Relaxed structures: Fm-3m Al(110) on Pmmn RuB2(110)

2 cells of Al(110) on 1 of RuB2(110), with [001] along [001]; the film is strained by +1.5% and −3.0% in the plane and +0.7% along its normal. The learned potential PET-MAD placed the film on the substrate, for up to three pairs of terminations. DFT then relaxed up to 6 Å on each side of the interface, with the rest of the substrate held and the rest of the film rigid, and the same atoms of each slab alone.

The interface (18 Al, 20 B and 10 Ru atoms), relaxed in r2SCAN+rVV10:
48
Lattice="4.0377 0 0 0 5.4553 0 0 0 38.4" pbc="T T F"
B 2.603 1.454 7.53
B 1.439 4.181 7.53
Ru 0.62 0.614 7.923
Ru 3.424 3.344 7.923
B 1.445 2.57 8.192
B 2.6 5.298 8.187
B 1.463 0.214 9.816
B 2.577 2.943 9.816
Ru 0.616 2.172 10.329
Ru 3.424 4.9 10.33
B 2.571 1.389 10.77
B 1.47 4.117 10.769
B 1.463 1.726 12.247
B 2.575 4.454 12.247
Ru 3.42 0.954 12.723
Ru 0.618 3.682 12.723
B 1.463 0.182 13.198
B 2.575 2.91 13.198
B 2.566 0.529 14.68
B 1.471 3.256 14.68
Ru 3.431 2.469 15.145
Ru 0.606 5.196 15.145
B 1.475 1.699 15.626
B 2.563 4.426 15.625
B 2.57 2.075 17.186
B 1.467 4.801 17.185
Ru 0.616 1.315 17.569
Ru 3.422 4.045 17.568
B 2.573 0.51 18.051
B 1.467 3.239 18.055
Al 4.02 2.572 19.703
Al 0.03 5.3 19.701
Al 2.014 3.841 21.046
Al 2.037 1.113 21.051
Al 0.001 2.493 22.504
Al 0.014 5.22 22.503
Al 2.025 1.123 23.892
Al 2.03 3.851 23.891
Al 0.009 2.49 25.337
Al 0.009 5.218 25.337
Al 2.027 1.123 26.787
Al 2.027 3.851 26.787
Al 0.009 2.486 28.16
Al 0.009 5.213 28.16
Al 2.029 1.115 29.64
Al 2.029 3.843 29.64
Al 0.011 2.477 30.969
Al 0.011 5.204 30.969

The slab of Pmmn RuB2(110) alone (20 B and 10 Ru atoms), relaxed in r2SCAN+rVV10:
30
Lattice="4.0377 0 0 0 5.4553 0 0 0 24" pbc="T T F"
B 2.603 1.454 6.806
B 1.439 4.181 6.805
Ru 0.62 0.614 7.198
Ru 3.424 3.344 7.198
B 1.445 2.57 7.468
B 2.6 5.298 7.463
B 1.463 0.214 9.092
B 2.577 2.943 9.092
Ru 0.616 2.172 9.605
Ru 3.424 4.9 9.605
B 2.571 1.389 10.045
B 1.47 4.117 10.045
B 1.463 1.726 11.523
B 2.575 4.454 11.523
Ru 3.42 0.954 11.998
Ru 0.618 3.682 11.998
B 1.463 0.182 12.474
B 2.575 2.91 12.474
B 2.562 0.534 13.96
B 1.476 3.262 13.96
Ru 3.431 2.471 14.409
Ru 0.607 5.198 14.409
B 1.465 1.705 14.916
B 2.573 4.432 14.916
B 2.594 2.087 16.528
B 1.443 4.815 16.529
Ru 0.61 1.311 16.797
Ru 3.427 4.038 16.798
B 2.596 0.487 17.216
B 1.441 3.214 17.216

The strained slab of Fm-3m Al(110) alone (18 Al atoms), relaxed in r2SCAN+rVV10:
18
Lattice="4.0377 0 0 0 5.4553 0 0 0 25.6" pbc="T T F"
Al 0.019 2.449 7.171
Al 0.019 5.177 7.172
Al 2.038 1.086 8.485
Al 2.038 3.814 8.485
Al 0.019 2.452 9.95
Al 0.019 5.18 9.95
Al 2.039 1.091 11.33
Al 2.039 3.819 11.33
Al 0.021 2.459 12.791
Al 0.021 5.186 12.791
Al 2.039 1.092 14.24
Al 2.039 3.82 14.24
Al 0.021 2.454 15.613
Al 0.021 5.182 15.613
Al 2.041 1.084 17.093
Al 2.041 3.812 17.093
Al 0.023 2.445 18.422
Al 0.023 5.173 18.422
